Relaxed structures from a DFT study of the 180° domain wall on (21-30) in wurtzite Al0.833Sc0.167N

They can include metastable forms and reference structures, such as a clean host or a free molecule. Learned potentials proposed many of the starting structures, and made any amorphous part.

The alloy with the wall at one place (Al90N108Sc18), relaxed in r2SCAN+rVV10:
216
Lattice="10.0178 0 0 0 8.4072 0 0.0836 2.9129 28.1388" pbc="T T T"
Al 4.615 0.274 0.316
N 2.702 0.257 0.369
Al 9.649 0.281 0.431
N 7.743 0.316 0.502
N 5.205 2.024 0.706
Al 2.117 2.012 0.75
Al 7.129 2.036 0.776
N 0.221 1.971 0.883
Al 4.604 5.647 1.387
N 2.603 5.657 1.431
N 7.629 5.654 1.482
Sc 9.752 5.667 1.512
N 5.225 7.409 1.547
Al 2.113 7.487 1.742
Al 7.114 7.455 1.713
N 0.244 7.601 1.806
N 2.728 2.626 2.434
Al 4.618 2.678 2.388
N 7.727 2.684 2.43
Al 9.627 2.603 2.522
N 5.17 4.452 2.74
Al 2.148 4.4 2.818
Al 7.092 4.42 2.788
N 0.284 4.294 2.945
Sc 4.689 8.077 3.432
N 7.694 8.168 3.386
N 2.597 8.044 3.497
Al 9.62 8.114 3.489
Al 2.089 1.447 3.812
Al 7.151 1.523 3.816
N 5.265 1.625 3.79
N 0.189 1.44 3.901
N 7.768 4.828 4.499
N 2.692 5.04 4.527
Al 4.609 4.987 4.489
Al 9.649 4.929 4.572
N 5.254 6.689 4.798
Al 2.029 6.82 4.843
N 0.058 6.806 4.863
Sc 7.311 6.794 4.877
N 2.706 2.043 5.501
Al 4.625 2.103 5.482
N 7.749 2.026 5.559
Al 9.635 2.045 5.588
Al 2.128 3.823 5.891
N 5.206 3.849 5.892
Al 7.125 3.784 5.914
N 0.231 3.81 5.965
N 2.53 7.432 6.577
Sc 4.642 7.404 6.591
N 5.313 0.917 6.735
Al 9.659 7.437 6.661
N 7.753 7.473 6.787
N 0.164 0.84 6.948
Al 2.068 0.859 6.86
Al 7.181 0.856 6.922
N 2.712 4.43 7.59
Al 4.631 4.437 7.609
N 7.744 4.426 7.612
Al 9.64 4.42 7.648
N 0.194 6.205 8.005
Al 2.091 6.178 7.955
Al 7.153 6.192 8.037
N 5.273 6.123 8.053
N 2.668 1.518 8.499
Sc 4.743 1.479 8.603
Al 9.589 1.448 8.656
N 7.658 1.47 8.673
N 0.192 3.219 9.019
Al 2.106 3.244 8.957
Al 7.156 3.285 9.013
N 5.277 3.404 9.019
N 2.754 6.645 9.671
Al 4.654 6.697 9.72
Al 9.601 6.783 9.718
N 7.728 6.766 9.751
N 5.306 8.425 9.92
N 0.033 8.618 10.034
Sc 2.131 8.601 9.971
Al 7.197 8.566 10.003
N 2.707 3.787 10.693
N 7.767 3.833 10.725
Al 9.65 3.814 10.746
Al 4.611 3.892 10.7
Al 2.105 5.524 11.035
N 0.181 5.588 11.039
N 5.205 5.614 11.147
Al 7.133 5.583 11.089
N 2.779 9.323 11.729
Al 9.598 9.262 11.747
Sc 4.885 9.16 11.762
N 7.625 9.229 11.777
N 5.262 2.711 11.939
Al 7.144 2.664 12.048
N 0.228 2.599 12.106
Al 2.175 2.613 12.075
N 2.153 6.007 12.852
Al 0.255 6.146 12.853
N 7.264 6.191 12.879
Al 5.319 6.206 12.953
Al 7.818 7.935 13.197
Sc 2.64 7.963 13.233
N 9.79 7.985 13.161
N 4.725 7.905 13.379
N 7.221 3.286 13.807
Al 0.351 3.191 13.917
N 2.358 3.157 13.922
Sc 5.1 3.203 13.909
N 9.723 4.946 14.213
Al 7.822 4.99 14.226
Al 2.779 4.97 14.267
N 4.662 5.138 14.347
N 7.213 8.447 14.878
Al 0.257 8.612 14.911
Al 5.324 8.505 15.027
N 2.113 8.698 15.051
Sc 7.738 1.99 15.282
N 9.825 2.015 15.286
Al 2.795 1.979 15.384
N 4.72 1.847 15.461
Al 0.257 5.535 15.941
N 2.14 5.423 15.981
N 7.246 5.537 15.992
Al 5.339 5.575 16.051
N 9.703 7.324 16.159
Al 7.792 7.341 16.273
Sc 2.781 7.349 16.415
N 4.853 7.351 16.441
Al 0.325 2.636 17.023
N 2.231 2.575 17.107
Al 5.276 2.578 17.119
N 7.153 2.648 17.131
Al 2.79 4.357 17.404
N 4.689 4.379 17.395
Al 7.814 4.37 17.39
N 9.726 4.393 17.355
N 7.286 8.125 17.947
Sc 0.181 8.031 18.049
Al 5.353 8.047 18.099
N 2.269 8.029 18.284
Al 7.794 9.893 18.435
N 9.684 9.999 18.426
Al 2.818 9.815 18.508
N 4.722 9.8 18.496
N 7.166 4.823 19.086
Al 0.314 4.945 19.087
Al 5.289 4.926 19.119
N 2.252 5.004 19.134
N 9.67 6.638 19.413
Al 2.906 6.784 19.533
N 4.879 6.785 19.499
Sc 7.626 6.77 19.491
Al 0.303 10.478 20.131
N 2.221 10.425 20.21
Al 5.313 10.414 20.186
N 7.2 10.4 20.155
Al 2.8 3.803 20.532
N 4.7 3.787 20.52
Al 7.824 3.76 20.484
N 9.748 3.826 20.514
Sc 0.297 7.376 21.18
N 2.396 7.39 21.25
Al 5.301 7.411 21.288
N 7.207 7.465 21.401
N 9.65 9.292 21.4
Al 7.769 9.261 21.533
Al 2.875 9.211 21.554
N 4.763 9.216 21.552
Al 0.3 4.412 22.248
Al 5.324 4.396 22.215
N 7.226 4.415 22.155
N 2.219 4.4 22.251
Al 2.847 6.169 22.623
N 4.734 6.161 22.606
Al 7.806 6.155 22.621
N 9.705 6.137 22.682
N 7.224 9.94 23.201
Sc 0.286 9.812 23.265
N 2.374 9.793 23.291
Al 5.308 9.836 23.266
Al 2.847 3.204 23.611
N 4.735 3.216 23.59
Al 7.803 3.282 23.561
N 9.702 3.308 23.635
N 7.166 6.624 24.306
Al 0.342 6.735 24.341
Al 5.298 6.731 24.322
N 2.269 6.767 24.341
N 4.808 8.568 24.648
Sc 7.721 8.54 24.663
Al 2.869 8.566 24.659
N 9.808 8.49 24.753
N 7.17 3.851 25.23
Al 0.346 3.784 25.335
N 2.263 3.781 25.339
Al 5.301 3.798 25.301
N 9.706 5.5 25.581
Al 7.821 5.542 25.659
Al 2.841 5.566 25.728
N 4.736 5.567 25.719
Al 5.271 9.147 26.427
Al 0.384 9.216 26.399
N 2.3 9.168 26.397
N 7.12 9.068 26.536
Al 2.826 10.974 26.694
N 4.789 10.976 26.656
Sc 7.739 10.986 26.724
N 9.882 11.009 26.73
Sc 0.179 6.166 27.429
N 2.299 6.157 27.434
Al 5.364 6.175 27.402
N 7.355 6.155 27.429
N 9.715 8.103 27.697
Al 2.824 7.926 27.755
N 4.73 7.911 27.752
Al 7.815 7.96 27.822

The alloy with the wall at one place (Al90N108Sc18), relaxed in r2SCAN+rVV10:
216
Lattice="10.0178 0 0 0 8.4072 0 0.0836 2.9129 28.1388" pbc="T T T"
Al 4.617 0.272 0.318
N 2.704 0.254 0.371
Al 9.652 0.279 0.433
N 7.746 0.314 0.504
N 5.208 2.022 0.706
Al 2.12 2.01 0.752
Al 7.132 2.034 0.777
N 0.224 1.969 0.884
Al 4.606 5.645 1.389
N 2.606 5.655 1.433
N 7.631 5.652 1.483
Sc 9.753 5.666 1.514
N 5.227 7.407 1.55
Al 2.115 7.485 1.745
Al 7.116 7.453 1.715
N 0.246 7.599 1.809
N 2.729 2.624 2.436
Al 4.619 2.676 2.388
N 7.729 2.683 2.43
Al 9.629 2.601 2.524
N 5.171 4.45 2.742
Al 2.149 4.398 2.821
Al 7.093 4.418 2.788
N 0.286 4.292 2.947
Sc 4.691 8.075 3.434
N 7.695 8.166 3.388
N 2.599 8.042 3.501
Al 9.621 8.112 3.492
Al 2.09 1.446 3.813
Al 7.152 1.522 3.816
N 5.266 1.624 3.788
N 0.19 1.438 3.904
N 7.769 4.827 4.499
N 2.693 5.038 4.531
Al 4.609 4.983 4.491
Al 9.649 4.928 4.574
N 5.255 6.685 4.798
Al 2.028 6.818 4.847
N 0.058 6.805 4.867
Sc 7.312 6.792 4.879
N 2.706 2.042 5.502
Al 4.625 2.101 5.479
N 7.75 2.026 5.558
Al 9.634 2.044 5.591
Al 2.129 3.822 5.897
N 5.204 3.846 5.896
Al 7.124 3.783 5.913
N 0.232 3.809 5.967
N 2.526 7.431 6.583
Sc 4.638 7.398 6.589
N 5.313 0.908 6.724
Al 9.66 7.436 6.667
N 7.755 7.472 6.787
Al 2.064 0.86 6.86
Al 7.181 0.853 6.919
N 0.16 0.841 6.954
N 2.713 4.43 7.597
Al 4.628 4.436 7.615
N 7.742 4.426 7.606
Al 9.638 4.419 7.648
N 0.195 6.203 8.014
Al 2.092 6.176 7.967
Al 7.155 6.192 8.039
N 5.274 6.123 8.056
N 2.666 1.519 8.497
Sc 4.741 1.476 8.587
N 7.646 1.472 8.671
Al 9.576 1.451 8.663
N 0.193 3.223 9.017
Al 2.107 3.245 8.971
Al 7.151 3.29 9.009
N 5.268 3.397 9.027
N 2.753 6.649 9.682
Al 4.657 6.703 9.719
N 7.726 6.767 9.748
Al 9.606 6.783 9.728
N 5.291 8.439 9.927
Sc 2.103 8.607 9.956
Al 7.188 8.568 10.005
N 10.027 8.621 10.038
N 2.691 3.774 10.714
N 7.772 3.847 10.701
Al 9.657 3.825 10.735
Al 4.612 3.883 10.71
Al 2.124 5.532 11.077
N 0.218 5.611 11.096
Al 7.131 5.592 11.104
N 5.229 5.615 11.15
Sc 4.782 9.216 11.735
N 2.73 9.342 11.727
N 7.608 9.214 11.788
Al 9.562 9.211 11.788
N 5.319 2.743 11.982
Al 7.174 2.672 12.04
N 0.165 2.596 12.113
Al 2.097 2.627 12.135
N 2.744 5.985 12.811
N 7.726 6.209 12.8
Al 9.626 6.216 12.815
Al 4.625 6.142 12.87
Al 7.099 7.936 13.13
N 0.125 8.013 13.117
Sc 2.265 7.978 13.149
N 5.099 7.908 13.276
N 7.661 3.312 13.737
Al 9.607 3.229 13.811
N 2.664 3.139 13.883
Sc 4.78 3.225 13.88
N 0.158 4.977 14.144
Al 2.086 4.878 14.182
Al 7.18 5.065 14.199
N 5.28 5.136 14.29
N 7.212 8.422 14.907
Al 0.246 8.649 14.904
N 2.15 8.705 15.041
Al 5.316 8.491 15.052
Sc 7.635 1.964 15.313
N 9.749 2.018 15.286
Al 2.809 1.975 15.381
N 4.791 1.85 15.463
N 2.164 5.414 15.986
Al 0.25 5.546 15.958
Al 5.378 5.588 16.099
N 7.304 5.558 16.059
N 9.737 7.341 16.156
Al 7.838 7.346 16.278
Sc 2.76 7.333 16.4
N 4.826 7.341 16.436
Al 0.318 2.635 16.994
N 2.235 2.569 17.092
Al 5.288 2.585 17.137
N 7.157 2.664 17.163
Al 2.8 4.353 17.394
N 4.697 4.379 17.4
Al 7.843 4.372 17.414
N 9.745 4.391 17.36
N 7.286 8.135 17.943
Sc 0.196 8.039 18.056
Al 5.351 8.049 18.095
N 2.277 8.026 18.283
Al 7.805 9.895 18.446
N 9.694 10.005 18.424
Al 2.818 9.812 18.503
N 4.723 9.801 18.498
N 7.175 4.827 19.103
Al 0.329 4.944 19.09
Al 5.299 4.925 19.129
N 2.264 4.999 19.132
N 9.678 6.637 19.41
Al 2.913 6.781 19.529
N 4.886 6.785 19.496
Sc 7.633 6.776 19.487
Al 0.311 10.479 20.13
N 2.228 10.423 20.208
Al 5.319 10.412 20.19
N 7.207 10.399 20.163
Al 2.808 3.8 20.532
N 4.707 3.785 20.524
Al 7.832 3.759 20.494
N 9.756 3.827 20.517
Sc 0.303 7.372 21.18
N 2.403 7.386 21.248
Al 5.308 7.409 21.287
N 7.214 7.462 21.402
N 9.657 9.29 21.399
Al 7.776 9.258 21.537
Al 2.881 9.208 21.553
N 4.769 9.213 21.554
Al 5.331 4.393 22.219
N 7.232 4.412 22.163
Al 0.307 4.41 22.251
N 2.225 4.397 22.252
Al 2.853 6.167 22.623
N 4.741 6.159 22.606
Al 7.812 6.153 22.623
N 9.711 6.135 22.683
N 7.23 9.937 23.205
Sc 0.292 9.81 23.265
N 2.38 9.79 23.291
Al 5.314 9.833 23.268
Al 2.852 3.201 23.612
N 4.74 3.213 23.593
Al 7.809 3.279 23.566
N 9.708 3.305 23.638
N 7.171 6.622 24.308
Al 0.347 6.733 24.342
Al 5.304 6.729 24.322
N 2.274 6.765 24.342
N 4.812 8.565 24.65
Sc 7.727 8.537 24.666
Al 2.874 8.563 24.66
N 9.814 8.488 24.755
N 7.175 3.849 25.234
Al 0.351 3.782 25.337
N 2.267 3.778 25.341
Al 5.306 3.796 25.304
N 9.711 5.498 25.583
Al 7.825 5.539 25.661
Al 2.845 5.564 25.729
N 4.741 5.565 25.72
Al 5.275 9.145 26.429
Al 0.388 9.214 26.401
N 2.304 9.166 26.398
N 7.124 9.066 26.538
Al 2.829 10.972 26.696
N 4.792 10.974 26.659
Sc 7.743 10.983 26.726
N 9.887 11.007 26.732
Sc 0.182 6.165 27.43
N 2.302 6.155 27.435
Al 5.367 6.174 27.403
N 7.358 6.152 27.431
N 9.718 8.102 27.699
Al 2.827 7.923 27.757
N 4.733 7.909 27.754
Al 7.819 7.958 27.823

The alloy with the wall at one place (Al90N108Sc18), relaxed in r2SCAN+rVV10:
216
Lattice="10.0178 0 0 0 8.4072 0 0.0836 2.9129 28.1388" pbc="T T T"
Al 4.614 0.273 0.318
N 2.701 0.255 0.371
Al 9.648 0.28 0.434
N 7.743 0.314 0.504
N 5.204 2.023 0.707
Al 2.117 2.01 0.752
Al 7.128 2.035 0.778
N 0.221 1.97 0.885
Al 4.603 5.645 1.39
N 2.603 5.655 1.433
N 7.627 5.653 1.484
Sc 9.749 5.667 1.516
N 5.223 7.408 1.55
Al 2.112 7.485 1.744
Al 7.112 7.454 1.715
N 0.243 7.599 1.808
N 2.726 2.623 2.436
Al 4.615 2.676 2.389
N 7.726 2.682 2.431
Al 9.625 2.601 2.524
N 5.167 4.449 2.743
Al 2.146 4.397 2.82
Al 7.089 4.417 2.79
N 0.282 4.291 2.946
Sc 4.687 8.074 3.435
N 7.691 8.165 3.388
N 2.595 8.041 3.5
Al 9.617 8.111 3.491
Al 2.087 1.444 3.813
Al 7.148 1.521 3.817
N 5.263 1.623 3.791
N 0.186 1.437 3.903
N 7.764 4.824 4.5
N 2.69 5.036 4.53
Al 4.606 4.981 4.494
Al 9.645 4.926 4.573
N 5.251 6.684 4.799
Al 2.025 6.816 4.845
N 0.055 6.803 4.864
Sc 7.308 6.79 4.878
N 2.702 2.039 5.502
Al 4.621 2.098 5.483
N 7.745 2.023 5.56
Al 9.63 2.041 5.589
Al 2.126 3.819 5.896
N 5.2 3.844 5.902
Al 7.12 3.78 5.915
N 0.228 3.806 5.964
N 2.524 7.428 6.58
Sc 4.635 7.395 6.591
N 5.308 0.905 6.731
Al 9.656 7.433 6.664
N 7.751 7.468 6.785
Al 7.177 0.85 6.921
Al 2.061 0.856 6.86
N 0.157 0.837 6.95
N 2.711 4.427 7.595
Al 4.627 4.433 7.623
N 7.737 4.42 7.61
Al 9.633 4.415 7.644
N 0.191 6.197 8.008
Al 2.088 6.173 7.962
Al 7.152 6.189 8.039
N 5.272 6.121 8.059
N 2.662 1.516 8.499
Sc 4.737 1.472 8.597
Al 9.574 1.444 8.658
N 7.642 1.466 8.673
N 0.188 3.218 9.011
Al 2.104 3.244 8.966
Al 7.146 3.284 9.015
N 5.263 3.393 9.042
N 2.751 6.645 9.674
Al 4.653 6.702 9.723
N 7.723 6.765 9.748
Al 9.604 6.779 9.72
N 5.279 8.441 9.946
Sc 2.114 8.601 9.962
Al 7.177 8.566 10.012
N 10.033 8.613 10.027
N 2.693 3.773 10.709
N 7.758 3.841 10.709
Al 9.643 3.818 10.725
Al 4.617 3.877 10.734
Al 2.13 5.534 11.07
N 0.22 5.601 11.086
Al 7.122 5.592 11.102
N 5.224 5.618 11.154
N 2.743 9.325 11.741
Sc 4.806 9.204 11.773
N 7.595 9.212 11.787
Al 9.542 9.212 11.757
N 5.304 2.749 12.038
N 0.158 2.583 12.086
Al 2.079 2.615 12.095
Al 7.169 2.675 12.07
N 2.761 6.014 12.8
N 7.714 6.193 12.795
Al 9.606 6.192 12.791
Al 4.653 6.15 12.885
N 0.119 8.001 13.088
Al 7.119 7.936 13.178
Sc 2.2 7.984 13.164
N 5.205 7.904 13.334
Al 9.637 3.219 13.805
N 7.742 3.301 13.751
N 2.553 3.146 13.857
Sc 4.652 3.198 13.933
Al 2.07 4.912 14.149
N 0.153 4.99 14.136
Al 7.179 5.037 14.192
N 5.274 5.095 14.284
N 7.769 8.439 14.825
Al 9.653 8.57 14.804
Al 4.675 8.591 15.006
N 2.746 8.729 14.969
N 0.075 1.987 15.243
Al 2.066 2.003 15.267
Sc 7.349 1.966 15.292
N 5.25 1.894 15.398
N 2.178 5.38 15.961
Al 0.273 5.525 15.957
N 7.296 5.576 16.049
Al 5.363 5.613 16.076
N 9.852 7.322 16.199
Al 7.86 7.332 16.304
Sc 2.683 7.314 16.427
N 4.79 7.35 16.425
Al 0.266 2.649 17.068
N 2.187 2.566 17.09
Al 5.339 2.607 17.132
N 7.229 2.69 17.197
Al 2.81 4.328 17.372
N 4.708 4.381 17.387
Al 7.844 4.403 17.421
N 9.738 4.409 17.369
N 7.286 8.143 17.926
Sc 0.199 8.048 18.091
Al 5.345 8.059 18.057
N 2.27 8.044 18.303
Al 2.821 9.827 18.479
N 4.728 9.818 18.468
Al 7.807 9.899 18.462
N 9.683 10.001 18.46
N 7.171 4.848 19.111
Al 5.295 4.938 19.121
Al 0.335 4.956 19.099
N 2.27 5.007 19.115
N 9.667 6.639 19.429
Al 2.919 6.791 19.531
N 4.89 6.802 19.487
Sc 7.621 6.792 19.494
Al 0.319 10.487 20.149
N 2.235 10.433 20.2
Al 5.313 10.419 20.179
N 7.2 10.404 20.172
Al 2.809 3.81 20.526
N 4.707 3.795 20.518
Al 7.829 3.768 20.493
N 9.757 3.834 20.52
Sc 0.302 7.378 21.193
N 2.403 7.391 21.25
Al 5.304 7.418 21.284
N 7.21 7.472 21.409
N 9.657 9.297 21.41
Al 2.879 9.216 21.547
N 4.765 9.223 21.547
Al 7.773 9.267 21.545
N 2.224 4.403 22.249
Al 5.33 4.399 22.216
N 7.231 4.418 22.164
Al 0.305 4.417 22.255
Al 2.852 6.172 22.623
N 4.739 6.165 22.603
Al 7.809 6.158 22.626
N 9.708 6.139 22.689
N 7.226 9.944 23.21
Sc 0.292 9.815 23.275
N 2.379 9.795 23.288
Al 5.31 9.839 23.265
Al 2.85 3.207 23.61
N 4.738 3.219 23.59
Al 7.806 3.285 23.567
N 9.706 3.311 23.64
N 7.167 6.625 24.311
Al 0.345 6.736 24.347
Al 5.301 6.733 24.322
N 2.272 6.769 24.342
N 4.81 8.57 24.648
Sc 7.723 8.541 24.668
Al 2.872 8.567 24.659
N 9.811 8.491 24.759
N 7.172 3.853 25.235
Al 0.349 3.786 25.34
N 2.265 3.782 25.34
Al 5.303 3.8 25.303
N 9.708 5.502 25.586
Al 7.822 5.543 25.663
Al 2.843 5.567 25.729
N 4.738 5.568 25.72
Al 5.271 9.148 26.428
Al 0.385 9.216 26.404
N 2.301 9.169 26.398
N 7.12 9.068 26.54
Al 2.826 10.974 26.695
N 4.789 10.976 26.658
Sc 7.74 10.985 26.726
N 9.884 11.009 26.733
Sc 0.18 6.167 27.433
N 2.3 6.156 27.436
Al 5.364 6.176 27.404
N 7.355 6.155 27.433
N 9.714 8.104 27.701
Al 2.824 7.925 27.757
N 4.73 7.911 27.754
Al 7.815 7.96 27.825
